Relaxed structures: Cmcm ZrSi2(010) on Pnma CaMnO3(010)

2 cells of ZrSi2(010) on 1 of CaMnO3(010), with [10-1] along [001]; the film is strained by +1.8% and +0.9% in the plane and −0.7% along its normal. The learned potential PET-MAD placed the film on the substrate, for up to three pairs of terminations. DFT then relaxed up to 6 Å on each side of the interface, with the rest of the substrate held and the rest of the film rigid, and the same atoms of each slab alone.

The interface (12 Ca, 12 Mn, 36 O, 16 Si and 8 Zr atoms), relaxed in r2SCAN+rVV10:
84
Lattice="5.2433 0 0 0 5.2808 0 0 0 48" pbc="T T F"
O 0.234 0.057 6.54
O 2.389 2.697 6.54
Ca 0.059 2.459 6.7
Ca 2.569 5.099 6.698
O 3.724 1.114 8.2
O 4.141 3.755 8.198
Mn 2.629 2.638 8.387
Mn 5.237 5.278 8.386
O 1.101 1.531 8.65
O 1.521 4.171 8.648
Ca 2.594 0.191 10.283
O 2.957 2.578 10.277
Ca 0.028 2.832 10.284
O 4.908 5.217 10.277
O 1.099 1.53 11.876
O 1.523 4.17 11.876
Mn 0 0 12.137
Mn 2.622 2.64 12.137
O 3.72 1.11 12.399
O 4.145 3.751 12.399
O 0.352 0.052 13.99
Ca 5.205 2.431 13.99
O 2.27 2.692 13.99
Ca 2.66 5.072 13.99
O 3.72 1.11 15.58
O 4.145 3.751 15.58
Mn 0 0 15.842
Mn 2.622 2.64 15.842
O 1.099 1.53 16.104
O 1.523 4.17 16.104
Ca 2.583 0.209 17.694
O 2.974 2.588 17.694
Ca 0.039 2.849 17.694
O 4.891 5.229 17.694
O 1.099 1.53 19.285
O 1.523 4.17 19.285
Mn 0 0 19.547
Mn 2.622 2.64 19.547
O 3.72 1.11 19.809
O 4.145 3.751 19.809
O 0.352 0.052 21.399
Ca 5.205 2.431 21.399
O 2.27 2.692 21.399
Ca 2.66 5.072 21.399
O 3.723 1.101 23.021
O 4.143 3.741 23.022
Mn 2.618 2.636 23.24
Mn 0.003 5.276 23.242
O 1.114 1.504 23.523
O 1.507 4.146 23.523
Ca 2.627 0.192 24.974
Ca 5.238 2.828 24.979
O 2.925 2.581 25.123
O 4.941 5.221 25.128
Mn 0.03 0.133 27.047
Mn 2.597 2.788 27.038
O 0.871 1.908 27.115
O 1.764 4.564 27.091
O 3.694 1.203 27.599
O 4.182 3.84 27.614
Zr 5.118 2.425 28.93
Zr 2.71 5.111 28.927
Si 0.086 5.103 29.947
Si 2.517 2.499 29.958
Si 3.916 3.832 31.381
Si 1.3 1.174 31.461
Zr 3.932 1.188 32.231
Zr 1.31 3.82 32.24
Si 2.611 2.504 34.368
Si 5.233 2.508 34.364
Si 2.612 5.149 34.364
Si 5.233 5.145 34.368
Zr 1.297 1.187 36.492
Zr 3.918 3.828 36.492
Si 3.92 1.187 37.275
Si 1.298 3.828 37.275
Si 5.227 2.501 38.824
Si 2.605 5.142 38.824
Zr 2.604 2.5 39.553
Zr 5.226 5.14 39.553
Si 1.302 1.175 41.708
Si 3.917 1.186 41.712
Si 1.295 3.826 41.712
Si 3.924 3.816 41.708

The strained slab of Cmcm ZrSi2(010) alone (16 Si and 8 Zr atoms), relaxed in r2SCAN+rVV10:
24
Lattice="5.2433 0 0 0 5.2808 0 0 0 25.6" pbc="T T F"
Si 2.626 2.212 5.952
Zr 0.004 2.212 6.546
Zr 2.625 4.853 6.537
Si 0.003 4.853 7.243
Si 1.414 0.989 8.56
Si 3.836 3.434 8.559
Zr 3.989 0.839 9.512
Zr 1.261 3.586 9.511
Si 0.004 2.214 11.63
Si 2.625 2.21 11.634
Si 0.004 4.85 11.634
Si 2.625 4.854 11.63
Zr 1.31 0.893 13.759
Zr 3.932 3.533 13.759
Si 3.933 0.892 14.541
Si 1.312 3.533 14.541
Si 5.24 2.207 16.09
Si 2.619 4.847 16.09
Zr 2.618 2.205 16.819
Zr 5.24 4.846 16.819
Si 1.316 0.881 18.975
Si 3.931 0.892 18.978
Si 1.309 3.532 18.978
Si 3.938 3.521 18.975

The interface (12 Ca, 12 Mn, 36 O, 16 Si and 8 Zr atoms), relaxed in r2SCAN+rVV10:
84
Lattice="5.2433 0 0 0 5.2808 0 0 0 50.4" pbc="T T F"
O 0.865 1.437 7.454
O 1.759 4.077 7.455
Mn 2.286 2.449 7.956
Mn 0.339 5.09 7.957
O 3.571 1.337 8.085
O 4.296 3.978 8.087
Ca 5.009 2.422 9.643
Ca 2.858 5.061 9.643
O 0.52 0.163 9.763
O 2.102 2.802 9.762
O 3.749 1.175 11.289
O 4.117 3.815 11.288
Mn 0.047 0.015 11.612
Mn 2.575 2.656 11.613
O 1.127 1.508 11.933
O 1.495 4.148 11.933
Ca 2.583 0.209 13.466
O 2.974 2.588 13.466
Ca 0.039 2.849 13.466
O 4.891 5.229 13.466
O 1.099 1.53 15.057
O 1.523 4.17 15.057
Mn 0 0 15.319
Mn 2.622 2.64 15.319
O 3.72 1.11 15.58
O 4.145 3.751 15.58
O 0.352 0.052 17.171
Ca 5.205 2.431 17.171
O 2.27 2.692 17.171
Ca 2.66 5.072 17.171
O 3.72 1.11 18.762
O 4.145 3.751 18.762
Mn 0 0 19.023
Mn 2.622 2.64 19.023
O 1.099 1.53 19.285
O 1.523 4.17 19.285
Ca 2.583 0.209 20.876
O 2.974 2.588 20.876
Ca 0.039 2.849 20.876
O 4.891 5.229 20.876
O 1.099 1.53 22.466
O 1.523 4.17 22.466
Mn 0 0 22.728
Mn 2.622 2.64 22.728
O 3.72 1.11 22.99
O 4.145 3.751 22.99
Ca 5.2 2.458 24.524
Ca 2.665 5.1 24.524
O 0.345 0.039 24.583
O 2.276 2.69 24.582
O 3.851 1.217 26.325
O 4.014 3.857 26.342
Mn 2.588 2.617 26.414
Mn 0.034 5.256 26.414
O 1.236 1.372 26.736
O 1.384 4.012 26.755
Ca 2.701 0.046 28.019
Ca 5.164 2.669 28.02
O 2.831 2.582 28.57
O 5.034 5.274 28.568
Zr 2.629 2.647 30.54
Zr 5.234 5.273 30.54
Si 2.605 0.001 31.229
Si 0.016 2.643 31.23
Si 3.931 1.326 32.806
Si 1.309 3.967 32.822
Zr 1.31 1.327 33.621
Zr 3.932 3.968 33.622
Si -0.001 0.009 35.748
Si 2.621 2.65 35.748
Si 2.621 0.005 35.752
Si 5.243 2.646 35.752
Zr 3.928 1.329 37.876
Zr 1.306 3.969 37.876
Si 1.307 1.328 38.658
Si 3.929 3.969 38.658
Si 5.236 0.002 40.208
Si 2.615 2.643 40.208
Zr 2.614 0.001 40.937
Zr 5.236 2.641 40.937
Si 1.305 1.327 43.096
Si 3.934 1.317 43.092
Si 1.312 3.957 43.092
Si 3.926 3.968 43.096

The interface (12 Ca, 12 Mn, 36 O, 16 Si and 8 Zr atoms), relaxed in r2SCAN+rVV10:
84
Lattice="5.2433 0 0 0 5.2808 0 0 0 48" pbc="T T F"
O 0.234 0.057 6.534
O 2.389 2.697 6.534
Ca 0.059 2.459 6.694
Ca 2.569 5.099 6.693
O 3.724 1.114 8.194
O 4.141 3.755 8.193
Mn 2.629 2.638 8.381
Mn 5.237 5.278 8.38
O 1.101 1.531 8.645
O 1.521 4.171 8.643
Ca 2.594 0.191 10.278
O 2.957 2.578 10.272
Ca 0.028 2.832 10.279
O 4.908 5.217 10.271
O 1.099 1.53 11.87
O 1.523 4.17 11.87
Mn 0 0 12.132
Mn 2.622 2.64 12.132
O 3.72 1.11 12.394
O 4.145 3.751 12.394
O 0.352 0.052 13.984
Ca 5.205 2.431 13.984
O 2.27 2.692 13.984
Ca 2.66 5.072 13.984
O 3.72 1.11 15.575
O 4.145 3.751 15.575
Mn 0 0 15.837
Mn 2.622 2.64 15.837
O 1.099 1.53 16.098
O 1.523 4.17 16.098
Ca 2.583 0.209 17.689
O 2.974 2.588 17.689
Ca 0.039 2.849 17.689
O 4.891 5.229 17.689
O 1.099 1.53 19.28
O 1.523 4.17 19.28
Mn 0 0 19.541
Mn 2.622 2.64 19.541
O 3.72 1.11 19.803
O 4.145 3.751 19.803
O 0.352 0.052 21.394
Ca 5.205 2.431 21.394
O 2.27 2.692 21.394
Ca 2.66 5.072 21.394
O 3.729 1.11 22.966
O 4.136 3.75 22.966
Mn 2.637 2.635 23.245
Mn 5.228 5.275 23.245
O 1.118 1.498 23.519
O 1.504 4.138 23.519
Ca 2.566 0.21 25.025
Ca 0.055 2.85 25.025
O 3.046 2.558 25.099
O 4.817 5.199 25.1
O 1.126 1.506 26.585
O 1.495 4.148 26.585
Mn 0.112 0.029 26.959
Mn 2.508 2.67 26.962
O 3.713 1.025 27.54
O 4.154 3.675 27.535
Si 3.516 0.915 29.183
Si 4.362 3.573 29.177
Si 1.081 0.309 29.32
Si 1.541 2.948 29.326
Zr 5.191 1.816 31.279
Zr 2.667 4.458 31.281
Si 2.591 1.809 32.079
Si 0.018 4.449 32.069
Si 1.303 0.469 33.62
Si 3.925 3.109 33.62
Zr 3.925 0.47 34.405
Zr 1.304 3.11 34.405
Si 2.615 1.787 36.533
Si 5.236 1.791 36.529
Si 2.615 4.431 36.529
Si 5.236 4.427 36.533
Zr 1.301 0.468 38.632
Zr 3.923 3.109 38.632
Si 3.923 0.47 39.521
Si 1.301 3.11 39.521
Si 5.234 1.791 41.203
Si 2.613 4.431 41.203
Zr 2.611 1.791 41.529
Zr 5.233 4.431 41.529

The strained slab of Cmcm ZrSi2(010) alone (16 Si and 8 Zr atoms), relaxed in r2SCAN+rVV10:
24
Lattice="5.2433 0 0 0 5.2808 0 0 0 25.6" pbc="T T F"
Si 1.309 0.196 6.589
Si 3.929 0.192 6.618
Si 1.308 2.833 6.618
Si 3.93 2.836 6.589
Zr 5.24 1.515 8.804
Zr 2.618 4.155 8.804
Si 2.618 1.515 9.455
Si 5.239 4.155 9.455
Si 1.307 0.194 11.063
Si 3.929 2.835 11.063
Zr 3.929 0.195 11.848
Zr 1.308 2.836 11.848
Si 2.618 1.513 13.976
Si 5.24 1.517 13.972
Si 2.619 4.157 13.972
Si 5.24 4.153 13.976
Zr 1.305 0.194 16.075
Zr 3.927 2.834 16.075
Si 3.927 0.196 16.964
Si 1.305 2.836 16.964
Si 5.238 1.517 18.646
Si 2.617 4.157 18.646
Zr 2.615 1.516 18.972
Zr 5.237 4.157 18.972
